Relaxed structures from a DFT study of a vacancy of Pd in free-standing monolayer PdSe2 (pentagonal)

They can include metastable forms and reference structures, such as a clean host or a free molecule. Learned potentials proposed many of the starting structures, and made any amorphous part.

A slab (Pd23Se48, charge +2), relaxed in r2SCAN+rVV10:
71
Lattice="16.9274 11.692 0 -16.9274 11.692 0 0 0 18" pbc="T T F"
Se 2.878 4.381 8.06
Se 4.445 7.287 8.141
Se -1.126 1.314 8.159
Se -2.781 4.296 8.236
Se -6.882 7.24 8.243
Se -1.224 7.232 8.164
Se 10.084 7.238 8.204
Se 14.098 10.102 8.189
Se -2.844 10.165 8.209
Se 2.804 10.18 8.188
Se 8.465 10.191 8.176
Se -1.242 13.073 8.25
Se 4.413 13.117 8.242
Se 10.068 13.11 8.173
Se -8.475 16.015 8.249
Se -8.517 10.213 8.319
Se -6.904 13.073 8.319
Se -2.856 15.983 8.294
Se 2.792 16.017 8.283
Se 8.442 16.035 8.278
Se -1.234 18.889 8.317
Se -12.694 13.147 8.437
Se 4.381 18.976 8.368
Se -14.247 10.18 8.513
Pd -0.52 3.573 8.829
Pd -3.433 6.532 8.944
Pd 2.221 6.571 8.878
Pd 5.031 9.499 8.941
Pd 10.678 9.48 8.94
Pd 13.549 12.349 8.921
Pd 5.035 3.662 8.955
Pd -9.094 6.565 9.048
Pd 7.858 6.572 8.95
Pd -6.283 9.465 9.014
Pd -0.618 9.454 8.956
Pd -3.459 12.378 9.02
Pd 2.199 12.395 8.989
Pd 7.858 12.411 8.961
Pd -6.279 15.309 9.043
Pd -0.633 15.289 9.038
Pd 5.017 15.335 9.028
Pd 10.682 15.324 8.977
Pd -3.459 18.218 9.032
Pd -0.637 21.127 9.042
Pd -9.151 12.44 9.075
Pd 2.177 18.218 9.115
Pd -12.008 9.524 9.176
Se 1.719 2.919 9.496
Se 0.018 5.816 9.63
Se -16.763 11.641 9.565
Se -4.014 2.884 9.677
Se -5.646 5.858 9.749
Se 5.634 5.902 9.67
Se -4.042 8.756 9.709
Se 1.607 8.775 9.702
Se 7.254 8.808 9.685
Se -0.015 11.674 9.737
Se 5.639 11.716 9.727
Se 11.3 11.715 9.669
Se -4.056 20.465 9.738
Se -9.746 8.799 9.762
Se -5.668 11.68 9.814
Se -11.401 11.783 9.845
Se -4.066 14.598 9.804
Se 1.594 14.609 9.792
Se 7.242 14.623 9.775
Se -9.697 14.689 9.804
Se -0.049 17.5 9.844
Se -5.686 17.552 9.777
Se 5.624 17.554 9.827
Se 1.518 20.404 9.94

A slab (Pd23Se48, charge +2, net moment 2 μB), relaxed in r2SCAN+rVV10:
71
Lattice="16.9274 11.692 0 -16.9274 11.692 0 0 0 18" pbc="T T F"
Se -1.168 1.364 8.105
Se 14.091 10.128 8.128
Se 8.452 10.168 8.146
Se 10.058 13.105 8.138
Se -2.825 4.315 8.153
Se 2.853 4.328 8.174
Se -6.874 7.249 8.232
Se -1.226 7.242 8.163
Se 4.432 7.246 8.168
Se 10.066 7.235 8.197
Se -2.847 10.169 8.219
Se 2.807 10.172 8.169
Se -1.237 13.076 8.215
Se 4.416 13.1 8.169
Se -8.486 15.999 8.249
Se -2.854 15.993 8.24
Se 2.8 16.025 8.211
Se 8.445 16.025 8.201
Se -1.227 18.903 8.23
Se -8.51 10.187 8.311
Se -6.891 13.075 8.3
Se 4.401 18.983 8.291
Se -14.167 10.242 8.47
Se -12.619 13.081 8.466
Pd -0.577 3.603 8.845
Pd -3.439 6.539 8.932
Pd 2.205 6.552 8.901
Pd -0.618 9.463 8.948
Pd 5.03 9.481 8.916
Pd 10.672 9.476 8.909
Pd 2.203 12.395 8.939
Pd 7.849 12.399 8.911
Pd 13.528 12.368 8.875
Pd 5.02 15.328 8.948
Pd 10.674 15.316 8.929
Pd -0.626 21.154 8.933
Pd 5.03 3.62 9.02
Pd -9.089 6.551 9
Pd 7.847 6.557 8.957
Pd -6.276 9.468 9.017
Pd -3.45 12.387 9.007
Pd -6.271 15.311 9.015
Pd -0.629 15.302 8.981
Pd -3.448 18.231 8.979
Pd 2.191 18.235 9.019
Pd -9.12 12.417 9.082
Pd -11.961 9.505 9.156
Se 1.619 2.856 9.518
Se -16.797 11.675 9.497
Se -4.018 2.906 9.65
Se 11.291 11.711 9.624
Se -5.647 5.84 9.711
Se -0.011 5.832 9.654
Se 5.627 5.878 9.705
Se -4.042 8.76 9.722
Se 1.609 8.772 9.677
Se 7.252 8.8 9.685
Se -0.009 11.692 9.718
Se 5.629 11.708 9.677
Se 1.601 14.615 9.714
Se 7.241 14.62 9.703
Se -5.668 17.553 9.735
Se -4.043 20.48 9.681
Se -9.711 8.765 9.783
Se -5.659 11.688 9.794
Se -4.05 14.618 9.77
Se -9.678 14.663 9.821
Se -0.03 17.524 9.761
Se 5.62 17.543 9.755
Se 1.537 20.436 9.814
Se -11.335 11.734 9.895

A slab (Pd23Se48, charge +2, net moment 4 μB), relaxed in r2SCAN+rVV10:
71
Lattice="16.9274 11.692 0 -16.9274 11.692 0 0 0 18" pbc="T T F"
Se -1.23 1.348 8.215
Se -2.858 4.299 8.208
Se 2.865 4.325 8.196
Se -6.868 7.241 8.239
Se -1.248 7.24 8.17
Se 10.063 7.246 8.236
Se 4.438 7.258 8.201
Se 14.033 10.12 8.221
Se -2.836 10.167 8.233
Se 2.818 10.185 8.2
Se 8.437 10.17 8.221
Se -12.371 13.102 8.201
Se -1.217 13.078 8.246
Se 4.413 13.111 8.246
Se 10.047 13.096 8.224
Se -8.453 16.028 8.225
Se -2.844 15.992 8.242
Se -8.481 10.178 8.254
Se -6.844 13.081 8.252
Se 2.785 16.018 8.309
Se 8.441 16.021 8.261
Se -1.223 18.917 8.264
Se 4.412 18.945 8.348
Se -14.126 10.275 8.563
Pd -0.607 3.611 8.895
Pd 2.205 6.556 8.89
Pd 5.082 3.625 8.959
Pd -3.447 6.537 8.968
Pd -9.08 6.56 9.032
Pd 7.849 6.563 8.993
Pd -6.259 9.47 8.999
Pd -0.613 9.456 8.957
Pd 5.03 9.486 8.972
Pd 10.648 9.474 9.001
Pd -9.067 12.418 9.019
Pd -3.435 12.39 9.013
Pd 2.2 12.394 9.003
Pd 7.834 12.399 8.989
Pd 13.467 12.371 8.976
Pd -6.248 15.315 8.995
Pd -0.631 15.303 9.029
Pd 5.013 15.333 9.046
Pd 10.659 15.318 9
Pd -3.449 18.225 9.002
Pd -0.683 21.164 9.033
Pd -11.921 9.485 9.1
Pd 2.195 18.233 9.108
Se 1.599 2.819 9.427
Se -4.046 2.918 9.742
Se -0.012 5.843 9.65
Se 5.623 5.871 9.73
Se -4.041 8.767 9.739
Se 1.614 8.769 9.694
Se 11.245 11.708 9.745
Se -5.659 5.856 9.76
Se -9.67 8.799 9.789
Se 7.245 8.796 9.757
Se -11.298 11.749 9.777
Se -5.648 11.694 9.776
Se -0.014 11.678 9.759
Se 5.617 11.71 9.758
Se 16.772 11.687 9.789
Se -4.038 14.619 9.779
Se 1.581 14.604 9.805
Se 7.237 14.622 9.769
Se -9.634 14.669 9.772
Se -5.663 17.544 9.76
Se -0.039 17.532 9.796
Se 5.648 17.549 9.83
Se -4.074 20.453 9.769
Se 1.535 20.465 9.798

A slab (Pd23Se48), relaxed in r2SCAN+rVV10:
71
Lattice="16.9274 11.692 0 -16.9274 11.692 0 0 0 18" pbc="T T F"
Se -1.214 1.362 8.04
Se -2.841 4.332 8.134
Se 14.093 10.137 8.133
Se 2.863 4.306 8.176
Se -1.222 7.237 8.211
Se 4.431 7.24 8.204
Se 10.061 7.23 8.227
Se 2.804 10.168 8.221
Se 8.451 10.166 8.192
Se 4.405 13.105 8.227
Se 10.053 13.095 8.168
Se 8.443 16.032 8.229
Se -6.884 7.26 8.273
Se -2.839 10.164 8.275
Se -6.893 13.078 8.337
Se -1.232 13.081 8.282
Se -8.487 15.992 8.298
Se -2.841 15.997 8.277
Se 2.797 16.038 8.279
Se -1.226 18.919 8.25
Se 4.394 19.004 8.344
Se -8.503 10.18 8.363
Se -14.11 10.319 8.54
Se -12.62 13.054 8.495
Pd -0.597 3.584 8.793
Pd 2.213 6.527 8.938
Pd 10.669 9.474 8.945
Pd 13.512 12.375 8.872
Pd 10.669 15.314 8.942
Pd -0.622 21.182 8.938
Pd -3.436 6.539 8.966
Pd 7.846 6.55 8.997
Pd -9.091 6.555 9.042
Pd -0.614 9.455 9.003
Pd 5.025 9.475 8.964
Pd 2.2 12.393 9.002
Pd 7.846 12.398 8.951
Pd -0.624 15.312 9.038
Pd 5.015 15.331 9.002
Pd -3.444 18.237 9.002
Pd 5.023 3.606 9.061
Pd -6.268 9.472 9.066
Pd -9.111 12.412 9.13
Pd -3.445 12.389 9.052
Pd -6.268 15.313 9.055
Pd 2.188 18.259 9.065
Pd -11.929 9.51 9.209
Se 1.585 2.775 9.459
Se -16.833 11.734 9.504
Se -4.023 2.914 9.643
Se -5.643 5.835 9.736
Se 0.007 5.782 9.659
Se 5.627 5.868 9.749
Se 1.605 8.748 9.725
Se 7.242 8.789 9.723
Se 5.633 11.705 9.722
Se 11.294 11.708 9.666
Se 7.239 14.622 9.731
Se -4.039 20.486 9.701
Se -4.042 8.755 9.779
Se -5.652 11.693 9.837
Se -0.004 11.682 9.778
Se -4.05 14.622 9.809
Se 1.596 14.619 9.783
Se -0.031 17.547 9.797
Se 5.622 17.549 9.795
Se -5.66 17.558 9.771
Se 1.538 20.482 9.823
Se -9.686 8.763 9.873
Se -9.692 14.651 9.866
Se -11.314 11.733 9.96

A slab (Pd23Se48), relaxed in r2SCAN+rVV10:
71
Lattice="16.9274 11.692 0 -16.9274 11.692 0 0 0 18" pbc="T T F"
Se -1.187 1.334 7.894
Se -2.821 4.318 7.903
Se 10.057 7.237 7.937
Se 14.13 10.119 7.937
Se 8.44 10.177 7.936
Se 10.046 13.099 7.922
Se 2.893 4.281 8.03
Se -1.209 7.22 7.967
Se 4.44 7.239 7.995
Se -6.901 7.254 8.016
Se -2.829 10.156 7.99
Se 2.809 10.181 8.004
Se -6.891 13.078 8.029
Se -1.215 13.075 8.018
Se -8.499 15.999 8.025
Se -2.83 15.995 8.012
Se 8.424 16.044 8.017
Se -8.524 10.188 8.115
Se 4.389 13.146 8.058
Se -1.193 18.912 8.136
Se 2.774 16.106 8.24
Se -12.548 13.016 8.427
Se 4.295 19.113 8.466
Pd -0.585 3.574 8.607
Pd -3.433 6.533 8.706
Pd 2.228 6.523 8.73
Pd 7.854 6.559 8.739
Pd -0.614 9.446 8.748
Pd 5.027 9.482 8.742
Pd 10.662 9.473 8.677
Pd 7.843 12.406 8.716
Pd 13.52 12.359 8.657
Pd -6.269 15.312 8.749
Pd 10.662 15.318 8.696
Pd -9.099 6.571 8.838
Pd -6.274 9.473 8.777
Pd -3.44 12.383 8.758
Pd 2.193 12.397 8.81
Pd -0.639 15.291 8.84
Pd -3.45 18.227 8.755
Pd 5.058 3.601 8.918
Pd -9.072 12.425 8.91
Pd 5.002 15.359 8.874
Pd -0.643 21.156 8.896
Pd 2.132 18.279 9.158
Se 1.588 2.786 9.314
Se 0.053 0.035 9.436
Se -4.033 2.907 9.39
Se 0.015 5.782 9.441
Pd -11.935 9.542 9.385
Se 11.286 11.701 9.412
Se -5.642 5.84 9.476
Se 5.653 5.883 9.544
Se 1.602 8.748 9.49
Se -4.048 8.757 9.49
Se 7.254 8.797 9.48
Se -5.649 11.696 9.531
Se -0.023 11.67 9.538
Se 5.639 11.71 9.506
Se -4.058 14.612 9.518
Se 7.245 14.624 9.526
Se -5.675 17.551 9.48
Se -4.061 20.472 9.46
Se 1.562 14.594 9.641
Se -9.629 8.786 9.698
Se -9.622 14.679 9.665
Se -0.121 17.491 9.722
Se 5.654 17.556 9.689
Se -14.106 10.499 9.825
Se -11.202 11.8 9.938
Se 1.336 20.36 10.106

A slab (Pd23Se48, net moment 2 μB), relaxed in r2SCAN+rVV10:
71
Lattice="16.9274 11.692 0 -16.9274 11.692 0 0 0 18" pbc="T T F"
Se 2.859 4.37 8.126
Se -1.163 1.32 8.25
Se -2.818 4.295 8.234
Se -6.879 7.24 8.245
Se -1.232 7.235 8.192
Se 10.074 7.248 8.233
Se 4.451 7.274 8.193
Se 14.086 10.136 8.244
Se -8.5 10.18 8.248
Se -2.842 10.16 8.216
Se 2.818 10.178 8.223
Se 8.458 10.181 8.235
Se -12.56 13.145 8.25
Se -6.882 13.083 8.245
Se -1.235 13.076 8.229
Se 10.067 13.096 8.245
Se -8.469 16.023 8.229
Se 4.419 13.103 8.261
Se -2.848 15.997 8.252
Se 2.801 16.01 8.276
Se 8.452 16.022 8.272
Se -1.238 18.906 8.273
Se 4.37 18.971 8.345
Se -14.199 10.218 8.498
Pd -0.562 3.592 8.887
Pd 5.054 3.654 8.936
Pd 2.228 6.573 8.916
Pd -3.439 6.536 8.972
Pd -9.09 6.561 9.027
Pd 7.857 6.565 8.983
Pd -6.275 9.47 8.991
Pd -0.621 9.461 8.967
Pd 5.035 9.491 8.988
Pd 10.67 9.477 9
Pd -9.112 12.415 8.994
Pd -3.451 12.384 8.994
Pd 2.2 12.393 9
Pd 7.852 12.405 9.009
Pd 13.513 12.372 9.007
Pd -6.268 15.312 9.002
Pd -0.635 15.297 9.012
Pd 5.021 15.326 9.031
Pd 10.675 15.32 9.013
Pd -3.455 18.223 9.017
Pd -11.967 9.504 9.108
Pd 2.171 18.215 9.082
Pd -0.652 21.135 9.062
Se 1.671 2.876 9.498
Se 0.028 5.817 9.649
Se 5.639 5.882 9.725
Se -4.052 8.767 9.73
Se 1.597 8.776 9.722
Se 7.249 8.791 9.749
Se -0.019 11.684 9.739
Se -11.366 11.776 9.748
Se 0.038 23.336 9.743
Se -4.026 2.917 9.753
Se -5.649 5.858 9.759
Se -9.714 8.802 9.763
Se -5.666 11.693 9.76
Se 5.635 11.712 9.772
Se 11.284 11.705 9.758
Se -4.057 14.608 9.768
Se 1.583 14.609 9.777
Se 7.24 14.629 9.784
Se -9.684 14.653 9.755
Se -5.673 17.541 9.769
Se -0.051 17.514 9.807
Se 5.63 17.554 9.803
Se -4.056 20.457 9.771
Se 1.542 20.417 9.874

A slab (Pd23Se48, charge +1, net moment 1 μB), relaxed in r2SCAN+rVV10:
71
Lattice="16.9274 11.692 0 -16.9274 11.692 0 0 0 18" pbc="T T F"
Se -1.172 1.347 8.118
Se 2.863 4.345 8.144
Se -2.812 4.313 8.19
Se -6.879 7.246 8.236
Se -1.223 7.235 8.186
Se 10.069 7.237 8.213
Se 4.434 7.261 8.187
Se 14.093 10.124 8.167
Se -2.838 10.164 8.222
Se 2.808 10.17 8.202
Se 8.457 10.175 8.187
Se -1.236 13.077 8.237
Se 4.413 13.103 8.221
Se 10.062 13.1 8.171
Se 8.447 16.027 8.238
Se -8.509 10.194 8.31
Se -6.897 13.075 8.302
Se -8.482 16.007 8.263
Se -2.849 15.993 8.255
Se 2.797 16.021 8.252
Se -1.229 18.908 8.265
Se 4.394 18.983 8.325
Se -14.174 10.241 8.494
Se -12.665 13.103 8.478
Pd -0.561 3.586 8.831
Pd -3.436 6.538 8.95
Pd 2.213 6.554 8.924
Pd 10.674 9.477 8.947
Pd 13.529 12.365 8.907
Pd 5.028 3.631 9.017
Pd -9.089 6.556 9.02
Pd 7.851 6.56 8.975
Pd -6.275 9.469 9.013
Pd -0.617 9.457 8.97
Pd 5.03 9.485 8.958
Pd -3.45 12.384 9.01
Pd 2.201 12.393 8.981
Pd 7.852 12.402 8.954
Pd -6.273 15.31 9.027
Pd -0.629 15.301 9.009
Pd 5.017 15.33 8.995
Pd 10.676 15.319 8.957
Pd -3.449 18.227 9.001
Pd -0.625 21.156 8.978
Pd -9.128 12.423 9.08
Pd 2.188 18.233 9.058
Pd -11.964 9.509 9.164
Se 1.647 2.857 9.512
Se -16.791 11.682 9.527
Se -4.021 2.902 9.67
Se -5.648 5.85 9.732
Se 0.006 5.809 9.66
Se 5.633 5.881 9.718
Se -4.044 8.761 9.726
Se 1.603 8.77 9.717
Se 7.25 8.797 9.714
Se -0.012 11.685 9.74
Se 5.636 11.711 9.724
Se 11.295 11.712 9.673
Se 7.24 14.623 9.741
Se -4.047 20.471 9.718
Se -9.711 8.777 9.791
Se -5.658 11.687 9.799
Se -4.054 14.611 9.78
Se 1.593 14.614 9.762
Se -9.687 14.665 9.822
Se -5.668 17.55 9.76
Se -0.033 17.522 9.791
Se 5.626 17.549 9.787
Se -11.349 11.746 9.882
Se 1.537 20.437 9.853

A slab (Pd23Se48, charge +1, net moment 3 μB), relaxed in r2SCAN+rVV10:
71
Lattice="16.9274 11.692 0 -16.9274 11.692 0 0 0 18" pbc="T T F"
Se -1.223 1.355 8.223
Se -2.845 4.306 8.219
Se 2.838 4.31 8.236
Se -6.869 7.242 8.243
Se -1.24 7.24 8.196
Se 4.425 7.248 8.231
Se 10.063 7.241 8.235
Se 14.053 10.133 8.215
Se -2.836 10.166 8.238
Se 2.812 10.174 8.217
Se 8.443 10.171 8.223
Se -1.224 13.081 8.245
Se 4.413 13.102 8.24
Se 10.05 13.095 8.216
Se -2.844 15.996 8.247
Se -1.229 18.919 8.247
Se -8.48 10.179 8.27
Se -12.438 13.108 8.257
Se -6.852 13.079 8.261
Se -8.461 16.021 8.25
Se 2.797 16.015 8.27
Se 8.444 16.021 8.251
Se 4.418 18.949 8.308
Se -14.111 10.24 8.434
Pd -0.607 3.613 8.924
Pd 2.202 6.551 8.948
Pd 5.059 3.622 9.008
Pd -3.448 6.541 8.974
Pd -9.079 6.556 9.028
Pd 7.849 6.56 9
Pd -6.26 9.47 9.01
Pd -0.616 9.461 8.976
Pd 5.027 9.48 8.986
Pd 10.655 9.474 8.993
Pd -9.072 12.412 9.035
Pd -3.437 12.389 9.017
Pd 2.201 12.394 8.999
Pd 7.838 12.399 8.985
Pd 13.474 12.376 8.972
Pd -6.253 15.314 9.011
Pd -0.626 15.309 9.013
Pd 5.017 15.327 9.023
Pd 10.661 15.319 8.995
Pd -3.448 18.229 9.003
Pd -0.658 21.166 8.998
Pd -11.92 9.484 9.083
Pd 2.198 18.238 9.053
Se 1.584 2.857 9.573
Se -4.046 2.918 9.736
Se -0.018 5.842 9.695
Se 1.604 8.774 9.728
Se 11.253 11.709 9.744
Se -5.657 5.855 9.761
Se 5.63 5.87 9.755
Se -9.682 8.789 9.785
Se -4.042 8.768 9.751
Se 7.244 8.794 9.755
Se -11.303 11.741 9.786
Se -5.648 11.693 9.788
Se -0.012 11.686 9.758
Se 5.624 11.708 9.753
Se 16.84 11.679 9.75
Se -4.041 14.618 9.78
Se 1.589 14.615 9.781
Se 7.236 14.623 9.763
Se -9.652 14.657 9.79
Se -5.661 17.547 9.77
Se -0.024 17.54 9.77
Se 5.64 17.548 9.804
Se -4.065 20.459 9.755
Se 1.562 20.477 9.771

A slab (Pd23Se48, charge +1, net moment 1 μB), relaxed in HSE06:
71
Lattice="17.0428 11.6918 0 -17.0428 11.6918 0 0 0 17" pbc="T T F"
Se -1.207 1.382 7.666
Se -2.834 4.316 7.748
Se 14.189 10.13 7.691
Se 10.12 13.095 7.736
Se 2.879 4.342 7.777
Se -6.931 7.245 7.791
Se -1.257 7.248 7.751
Se 10.123 7.236 7.791
Se 4.436 7.257 7.782
Se -14.267 10.155 7.848
Se -8.549 10.189 7.843
Se -2.853 10.165 7.806
Se 2.841 10.169 7.779
Se 8.525 10.169 7.759
Se -1.258 13.069 7.809
Se 4.432 13.086 7.781
Se -8.513 16.018 7.823
Se -2.861 15.986 7.811
Se 2.827 15.99 7.781
Se 8.519 16.019 7.785
Se -1.255 18.897 7.778
Se 4.425 18.934 7.8
Se -6.937 13.073 7.872
Se -12.696 13.127 7.984
Pd -0.588 3.624 8.421
Pd 13.615 12.373 8.434
Pd -0.629 21.151 8.438
Pd -3.469 6.543 8.496
Pd -9.15 6.554 8.534
Pd 2.204 6.566 8.496
Pd 7.902 6.566 8.533
Pd -0.625 9.466 8.526
Pd 5.065 9.485 8.518
Pd 10.749 9.478 8.491
Pd 2.213 12.391 8.531
Pd 7.907 12.401 8.5
Pd -0.634 15.3 8.538
Pd 5.055 15.317 8.517
Pd 10.748 15.318 8.494
Pd -3.471 18.229 8.526
Pd 2.205 18.215 8.53
Pd 5.083 3.635 8.556
Pd -12.048 9.469 8.573
Pd -6.32 9.47 8.558
Pd -9.169 12.423 8.605
Pd -3.476 12.387 8.57
Pd -6.307 15.314 8.576
Se -16.879 11.678 8.958
Se 1.607 2.885 9.065
Se -4.062 2.908 9.199
Se -0.025 5.859 9.219
Se 11.388 11.715 9.19
Se -4.071 20.481 9.218
Se -5.684 5.853 9.251
Se 5.677 5.887 9.264
Se -9.802 8.78 9.279
Se -4.093 8.764 9.262
Se 1.602 8.787 9.255
Se 7.294 8.805 9.255
Se -11.417 11.704 9.271
Se -5.688 11.688 9.334
Se -0.007 11.695 9.28
Se 5.686 11.715 9.252
Se -4.085 14.622 9.312
Se 1.594 14.62 9.272
Se 7.281 14.628 9.252
Se -9.742 14.673 9.328
Se -0.016 17.532 9.267
Se 5.673 17.547 9.266
Se -5.687 17.556 9.283
Se 1.552 20.438 9.252

A slab (Pd23Se48, charge +1, net moment 3 μB), relaxed in HSE06:
71
Lattice="17.0428 11.6918 0 -17.0428 11.6918 0 0 0 17" pbc="T T F"
Se 10.114 13.089 7.746
Se -1.242 1.383 7.767
Se -2.846 4.311 7.764
Se 2.848 4.311 7.802
Se -6.917 7.236 7.753
Se -1.253 7.241 7.753
Se 4.434 7.241 7.782
Se 10.119 7.24 7.765
Se 14.161 10.134 7.754
Se -14.183 10.192 7.84
Se -8.522 10.174 7.755
Se -2.841 10.163 7.765
Se 2.841 10.166 7.764
Se 8.513 10.163 7.759
Se -12.572 13.112 7.802
Se -6.912 13.078 7.773
Se -1.24 13.081 7.771
Se 4.438 13.087 7.764
Se -8.511 16.02 7.767
Se -2.85 15.995 7.76
Se 2.829 15.998 7.771
Se 8.518 16.01 7.765
Se -1.244 18.922 7.754
Se 4.463 18.909 7.762
Pd -0.611 3.633 8.48
Pd 5.086 3.621 8.521
Pd -3.471 6.547 8.493
Pd -9.135 6.55 8.505
Pd 2.211 6.557 8.503
Pd 7.902 6.557 8.51
Pd -11.993 9.457 8.501
Pd -6.303 9.47 8.496
Pd -0.62 9.468 8.502
Pd 5.061 9.476 8.508
Pd 10.731 9.474 8.503
Pd -9.138 12.406 8.507
Pd -3.461 12.392 8.512
Pd 2.217 12.394 8.508
Pd 7.896 12.396 8.494
Pd 13.569 12.381 8.487
Pd -6.298 15.314 8.505
Pd -0.626 15.314 8.505
Pd 5.055 15.319 8.509
Pd 10.738 15.318 8.498
Pd -3.466 18.23 8.497
Pd 2.23 18.23 8.504
Pd -0.655 21.171 8.483
Se -4.083 2.924 9.234
Se 1.583 2.907 9.159
Se -5.689 5.86 9.241
Se -0.02 5.865 9.235
Se -9.759 8.789 9.226
Se -4.084 8.777 9.235
Se 1.604 8.787 9.243
Se 7.285 8.791 9.249
Se -11.372 11.712 9.222
Se -0.003 11.7 9.249
Se 5.678 11.708 9.242
Se 11.345 11.712 9.231
Se 16.973 11.686 9.213
Se -4.08 14.624 9.249
Se 7.279 14.626 9.238
Se -5.684 17.547 9.241
Se 0.005 17.551 9.226
Se -4.1 20.457 9.242
Se 1.589 20.483 9.181
Se 5.681 5.866 9.252
Se -5.68 11.696 9.253
Se -9.732 14.648 9.254
Se 1.592 14.622 9.252
Se 5.694 17.546 9.253

A slab (Pd23Se48), relaxed in HSE06:
71
Lattice="17.0428 11.6918 0 -17.0428 11.6918 0 0 0 17" pbc="T T F"
Se -1.218 1.366 7.577
Se -2.84 4.327 7.674
Se 2.884 4.301 7.718
Se 4.447 7.234 7.735
Se 14.206 10.14 7.658
Se 2.832 10.162 7.747
Se 8.52 10.162 7.717
Se 4.426 13.098 7.742
Se 10.116 13.09 7.689
Se 8.514 16.028 7.74
Se -1.235 7.229 7.752
Se 10.117 7.227 7.751
Se -6.937 7.256 7.786
Se -2.846 10.159 7.799
Se -1.252 13.079 7.8
Se -8.54 15.987 7.822
Se -2.85 15.997 7.794
Se 2.824 16.033 7.783
Se -1.244 18.923 7.768
Se 4.413 18.999 7.832
Se -8.549 10.179 7.868
Se -6.955 13.076 7.856
Se -14.211 10.319 8.031
Se -12.75 13.052 8.024
Pd -0.594 3.584 8.323
Pd 10.744 9.473 8.444
Pd 7.901 12.398 8.448
Pd 13.61 12.377 8.378
Pd 10.743 15.314 8.439
Pd -0.618 21.185 8.437
Pd -3.458 6.538 8.475
Pd 2.225 6.527 8.456
Pd 7.897 6.547 8.499
Pd -9.154 6.557 8.521
Pd -0.618 9.455 8.511
Pd 5.058 9.473 8.466
Pd -3.47 12.389 8.547
Pd 2.215 12.393 8.497
Pd -0.628 15.314 8.529
Pd 5.049 15.332 8.484
Pd -3.466 18.24 8.498
Pd 2.206 18.26 8.542
Pd 5.049 3.603 8.564
Pd -6.312 9.473 8.557
Pd -9.179 12.409 8.621
Pd -6.314 15.313 8.553
Pd -12.018 9.511 8.677
Se 1.6 2.777 8.971
Se -16.905 11.736 8.977
Se -4.063 2.916 9.129
Se 11.385 11.711 9.141
Se -5.676 5.839 9.21
Se 0.017 5.788 9.166
Se 5.675 5.865 9.23
Se 1.607 8.755 9.213
Se 7.281 8.79 9.202
Se 5.682 11.708 9.195
Se 1.599 14.625 9.249
Se 7.277 14.627 9.196
Se -5.686 17.56 9.246
Se 5.666 17.557 9.245
Se -4.073 20.491 9.176
Se -9.771 8.768 9.323
Se -4.084 8.759 9.255
Se -5.685 11.697 9.307
Se 0.005 11.689 9.253
Se -9.775 14.646 9.34
Se -4.088 14.625 9.279
Se -0.016 17.553 9.263
Se 1.547 20.486 9.283
Se -11.394 11.729 9.423

A slab (Pd23Se48), relaxed in HSE06:
71
Lattice="17.0428 11.6918 0 -17.0428 11.6918 0 0 0 17" pbc="T T F"
Se -1.187 1.332 7.444
Se -2.821 4.314 7.446
Se 10.115 13.096 7.443
Se 2.905 4.289 7.528
Se -1.224 7.215 7.506
Se 4.456 7.24 7.498
Se 10.122 7.234 7.472
Se -6.95 7.251 7.529
Se 14.245 10.12 7.481
Se -2.838 10.155 7.525
Se 2.835 10.178 7.514
Se 8.517 10.175 7.455
Se -8.542 15.997 7.548
Se 8.5 16.04 7.524
Se -8.562 10.19 7.612
Se -6.95 13.078 7.56
Se -1.239 13.077 7.553
Se 4.413 13.136 7.559
Se -2.84 15.997 7.562
Se 2.802 16.091 7.726
Se -1.216 18.918 7.673
Se -12.688 13.029 7.899
Se 4.326 19.088 7.922
Pd -0.579 3.576 8.133
Pd -3.454 6.533 8.219
Pd 2.242 6.528 8.225
Pd 7.906 6.559 8.232
Pd 5.061 9.484 8.225
Pd 10.741 9.475 8.184
Pd 7.901 12.407 8.207
Pd 13.62 12.362 8.169
Pd 10.739 15.318 8.195
Pd -9.162 6.572 8.311
Pd -0.616 9.448 8.256
Pd -6.317 9.473 8.273
Pd -3.466 12.384 8.271
Pd 2.211 12.398 8.298
Pd -6.313 15.313 8.265
Pd 5.038 15.355 8.344
Pd -3.472 18.231 8.281
Pd 5.078 3.606 8.379
Pd -9.147 12.425 8.39
Pd -0.64 15.295 8.35
Pd -0.634 21.16 8.413
Pd 2.158 18.272 8.616
Se 1.61 2.796 8.802
Pd -12.031 9.542 8.796
Se -4.069 2.911 8.883
Se 0.032 5.791 8.938
Se 7.29 8.799 8.944
Se -16.949 11.731 8.935
Se 11.378 11.707 8.893
Se -5.675 5.846 8.955
Se 5.695 5.883 8.996
Se -4.089 8.76 8.975
Se 1.609 8.757 8.967
Se -5.684 11.697 9.015
Se -0.006 11.676 9.016
Se 5.689 11.714 8.967
Se -4.099 14.614 9.014
Se 7.283 14.629 8.985
Se -5.704 17.555 8.975
Se -4.094 20.48 8.956
Se -9.728 8.794 9.127
Se 1.575 14.601 9.106
Se -9.723 14.674 9.12
Se 5.695 17.562 9.13
Se -14.208 10.505 9.248
Se -0.089 17.502 9.2
Se -11.315 11.795 9.347
Se 1.373 20.361 9.557
